Relaxed point defects in ZnCd4Te5 (I-4)

Each is one defect in a periodic cell, named by the atoms that it adds and removes. Nearby atoms may have rearranged, and its site needn't be the most stable one. Unless it was free, the lattice is the bulk crystal's, which may come from another functional.

Te in place of one Zn atom (Cd40Te51Zn9, charge +2), relaxed in r2SCAN:
100
Lattice="-10.2165 10.2165 6.4741 5.1082 15.3247 3.2371 -10.2165 0 -12.9482" pbc="T T T"
Zn -15.315 5.133 -9.695
Cd -11.251 7.209 -9.704
Cd -7.206 9.171 -9.708
Cd -9.223 3.149 -9.606
Te -7.042 4.188 -8.168
Te -13.362 6.078 -8.189
Te -15.312 10.208 -8.097
Te -5.12 10.208 -8.097
Te -9.26 8.265 -7.996
Te -11.202 12.162 -7.971
Te -7.27 14.271 -8.001
Cd -16.224 12.377 -6.571
Cd -6.163 2.094 -6.477
Cd -8.139 6.171 -6.451
Cd -14.278 8.129 -6.473
Cd -4.07 8.13 -6.464
Zn -10.225 10.197 -6.466
Cd -12.305 14.316 -6.486
Cd -6.097 12.174 -6.352
Cd -8.185 16.49 -6.351
Te -12.179 9.256 -4.951
Te -12.162 19.448 -4.974
Te -8.292 11.16 -4.92
Te -4.163 3.185 -4.787
Te -10.208 5.121 -4.848
Te -6.067 7.084 -4.758
Te -18.256 11.286 -4.788
Te -10.234 15.313 -4.839
Te -16.284 17.293 -4.762
Te -14.344 13.391 -4.741
Te -4.15 13.372 -4.722
Te -6.059 17.304 -4.717
Cd -3.157 0.979 -3.362
Zn -5.127 5.127 -3.25
Cd -11.256 7.195 -3.239
Cd -7.194 9.174 -3.214
Cd -13.228 11.248 -3.243
Cd -3.016 11.229 -3.208
Cd -9.178 13.246 -3.216
Zn -5.102 15.338 -3.201
Zn -15.321 15.355 -3.241
Cd -11.243 17.414 -3.22
Cd -7.198 19.446 -3.201
Cd -13.183 21.346 -3.167
Te -15.318 25.53 -3.236
Te -1.07 2.157 -1.696
Te -7.058 4.149 -1.727
Te -3.158 6.09 -1.746
Te -7.065 14.376 -1.713
Te -13.372 16.302 -1.721
Te -3.145 16.292 -1.706
Te -15.303 10.235 -1.6
Te -5.115 10.222 -1.617
Te -9.267 8.257 -1.524
Te -11.182 12.181 -1.524
Te -0.958 12.174 -1.513
Te -9.259 18.489 -1.522
Te -11.159 22.382 -1.52
Cd -8.137 6.137 -0.028
Cd -4.061 8.151 -0.017
Zn -10.213 10.221 -0.036
Zn -0.016 10.199 -0.014
Cd -6.114 12.322 -0.018
Cd -12.305 14.306 -0.023
Cd -2.097 14.284 -0.007
Cd -8.12 16.378 -0.011
Cd -4.074 18.361 -0.005
Zn -10.216 20.419 0.019
Cd -2.139 4.201 0.069
Cd -12.245 24.4 0.109
Te -12.172 9.254 1.485
Te -1.955 9.253 1.521
Te -8.261 11.193 1.486
Te 1.946 11.158 1.516
Te -12.181 19.484 1.523
Te -8.261 21.391 1.515
Te 0.009 5.126 1.613
Te -0.012 15.328 1.622
Te -10.231 15.363 1.586
Te -6.053 7.042 1.678
Te -4.147 13.373 1.719
Te -6.065 17.29 1.699
Cd -7.063 9.244 3.105
Cd -9.093 13.316 3.13
Cd -3.016 11.253 3.216
Cd 0.916 13.18 3.17
Zn -5.103 15.346 3.209
Cd -11.239 17.434 3.231
Cd -1.049 17.42 3.227
Cd -7.206 19.39 3.217
Cd -9.205 23.429 3.22
Te -7.063 14.399 4.746
Te -3.155 16.288 4.745
Te -5.098 20.403 4.823
Te -9.253 18.479 4.947
Te 0.939 18.491 4.953
Cd -6.253 22.446 6.356
Cd -8.125 16.384 6.476
Cd -4.082 18.335 6.464
Te -4.04 23.385 8.005

One Zn vacancy (Cd40Te50Zn9, charge -2), relaxed in r2SCAN:
99
Lattice="-10.2165 10.2165 6.4741 5.1082 15.3247 3.2371 -10.2165 0 -12.9482" pbc="T T T"
Te -10.228 5.083 -11.329
Cd -9.12 2.929 -9.79
Cd -11.241 7.173 -9.726
Cd -7.18 9.215 -9.712
Te -6.937 14.425 -8.3
Te -7.076 4.15 -8.193
Te -13.377 6.073 -8.191
Te -5.1 10.238 -8.092
Te -9.258 8.269 -8.001
Te -11.186 12.173 -8.008
Cd -6.203 12.395 -6.551
Cd -8.1 16.246 -6.554
Cd -6.137 2.084 -6.49
Cd -8.131 6.143 -6.481
Cd -14.329 8.141 -6.48
Cd -4.087 8.149 -6.491
Zn -10.223 10.232 -6.475
Cd -12.292 14.29 -6.47
Cd -16.441 12.252 -6.386
Te -18.603 11.115 -5.061
Te -12.184 9.253 -4.956
Te -8.256 11.174 -4.957
Te -12.169 19.467 -4.952
Te -10.223 5.105 -4.862
Te -10.209 15.33 -4.858
Te -4.159 3.142 -4.757
Te -6.071 7.066 -4.757
Te -14.361 13.368 -4.767
Te -4.147 13.369 -4.789
Te -16.293 17.28 -4.759
Te -6.07 17.28 -4.794
Cd -3.033 11.268 -3.254
Cd -9.19 13.238 -3.25
Zn -5.109 15.327 -3.272
Cd -7.191 19.38 -3.264
Cd -13.286 21.546 -3.33
Cd -2.931 1.098 -3.163
Zn -5.107 5.1 -3.234
Cd -11.251 7.195 -3.24
Cd -7.199 9.189 -3.237
Cd -13.252 11.252 -3.232
Zn -15.331 15.31 -3.239
Cd -11.252 17.404 -3.245
Te -7.066 4.139 -1.709
Te -3.157 6.07 -1.713
Te -7.059 14.36 -1.724
Te -13.374 16.284 -1.713
Te -3.154 16.28 -1.723
Te -15.327 10.202 -1.618
Te -5.109 10.221 -1.619
Te -9.26 8.259 -1.514
Te -11.176 12.167 -1.517
Te -0.965 12.171 -1.523
Te -9.255 18.482 -1.525
Te -11.212 22.404 -1.529
Te -0.901 1.828 -1.415
Cd -2.042 3.989 -0.09
Cd -12.335 24.623 -0.073
Cd -8.133 6.136 0.019
Cd -4.082 8.127 0.002
Zn -10.221 10.216 0.034
Zn 0.018 10.23 0.02
Cd -6.167 12.291 0.015
Cd -12.308 14.288 0.011
Cd -2.069 14.304 0.015
Cd -8.138 16.35 -0.004
Cd -4.074 18.343 -0.004
Zn -10.233 20.458 -0.026
Te -1.955 9.257 1.523
Te 1.966 11.206 1.526
Te -12.17 19.471 1.519
Te -8.269 21.393 1.519
Te -12.172 9.252 1.554
Te -8.266 11.177 1.554
Te -10.213 15.318 1.614
Te 0.023 15.314 1.613
Te -6.068 7.065 1.721
Te -4.15 13.366 1.711
Te -6.069 17.271 1.717
Cd -11.253 17.397 3.233
Cd -0.997 17.392 3.239
Cd -7.197 19.398 3.24
Cd -7.295 9.113 3.313
Cd -3.047 11.236 3.256
Cd -9.298 13.206 3.311
Cd 1.118 13.286 3.326
Zn -5.124 15.306 3.261
Cd -9.167 23.471 3.253
Te -7.077 14.332 4.762
Te -3.148 16.284 4.755
Te -5.14 10.219 4.85
Te 0.992 18.465 4.944
Te -5.121 20.427 4.855
Te -9.26 18.47 4.96
Cd -8.144 16.32 6.479
Cd -4.074 18.352 6.475
Zn 0 20.407 6.455
Cd -6.032 22.548 6.547
Te -4.218 23.707 8.299

One Cd vacancy (Cd39Te50Zn10, charge -2), relaxed in r2SCAN:
99
Lattice="-10.2165 10.2165 6.4741 5.1082 15.3247 3.2371 -10.2165 0 -12.9482" pbc="T T T"
Zn -10.139 0.029 -12.855
Te -10.18 5.094 -11.33
Cd -9.127 2.895 -9.826
Zn -15.315 5.118 -9.695
Cd -11.241 7.163 -9.724
Cd -7.191 9.156 -9.716
Te -7.074 4.127 -8.222
Te -13.374 6.09 -8.17
Te -7.071 14.36 -8.194
Te -5.111 10.214 -8.094
Te -9.263 8.257 -7.987
Te -11.212 12.167 -7.979
Te -15.435 10.425 -7.906
Cd -14.355 8.247 -6.568
Cd -6.143 2.07 -6.512
Cd -8.133 6.105 -6.504
Cd -4.077 8.123 -6.482
Zn -10.253 10.213 -6.453
Cd -6.14 12.308 -6.472
Cd -8.14 16.344 -6.465
Cd -12.424 14.225 -6.377
Te -18.304 11.236 -5.125
Te -12.211 9.269 -4.938
Te -8.266 11.175 -4.948
Te -14.574 13.269 -4.889
Te -10.246 15.305 -4.869
Te -12.178 19.471 -4.949
Te -4.158 3.14 -4.761
Te -10.218 5.107 -4.85
Te -6.078 7.052 -4.763
Te -4.132 13.378 -4.77
Te -16.292 17.252 -4.752
Te -6.051 17.287 -4.784
Cd -13.296 11.371 -3.303
Zn -15.268 15.213 -3.312
Zn -5.116 15.33 -3.25
Cd -3.003 1.044 -3.212
Zn -5.113 5.095 -3.226
Cd -11.264 7.214 -3.249
Cd -7.194 9.182 -3.233
Cd -3.027 11.255 -3.234
Cd -9.198 13.245 -3.228
Cd -11.257 17.393 -3.241
Cd -7.19 19.396 -3.247
Cd -13.231 21.492 -3.234
Te -7.071 4.14 -1.699
Te -3.154 6.062 -1.706
Te -15.332 10.206 -1.651
Te -7.059 14.356 -1.707
Te -13.377 16.268 -1.717
Te -3.148 16.275 -1.711
Te -5.111 10.217 -1.608
Te -0.931 1.948 -1.518
Te -9.26 8.258 -1.512
Te -11.195 12.159 -1.527
Te -0.955 12.164 -1.513
Te -9.257 18.473 -1.524
Te -11.168 22.421 -1.529
Cd -12.357 24.609 -0.089
Cd -2.048 4.061 0.009
Cd -8.131 6.145 0.027
Cd -4.077 8.127 0.02
Zn -10.203 10.232 0.025
Zn -0.004 10.19 0.017
Cd -6.147 12.297 0.049
Cd -12.29 14.288 0.008
Cd -2.108 14.272 0.028
Cd -8.14 16.347 0.019
Cd -4.086 18.335 0.004
Zn -10.228 20.458 -0.026
Te -12.178 9.253 1.528
Te 1.953 11.175 1.533
Te -12.17 19.469 1.521
Te -8.263 21.389 1.524
Te -1.969 9.261 1.552
Te -8.267 11.176 1.569
Te 0 15.318 1.62
Te -6.077 7.086 1.747
Te -10.206 15.293 1.652
Te -6.067 17.261 1.732
Te -4.14 13.345 1.752
Cd -11.238 17.4 3.241
Cd -7.204 19.385 3.246
Cd -9.197 23.474 3.221
Cd -7.078 9.252 3.343
Cd -3.144 11.157 3.35
Cd 0.998 13.226 3.266
Cd -9.054 13.299 3.348
Zn -5.207 15.266 3.312
Cd -1.047 17.387 3.264
Te -3.159 16.252 4.766
Te -6.926 14.163 4.922
Te -5.114 20.421 4.866
Te -9.248 18.441 4.979
Te 0.964 18.479 4.956
Cd -8.067 16.234 6.392
Cd -4.084 18.309 6.481
Cd -6.125 22.521 6.491
Te -4.141 23.602 8.19
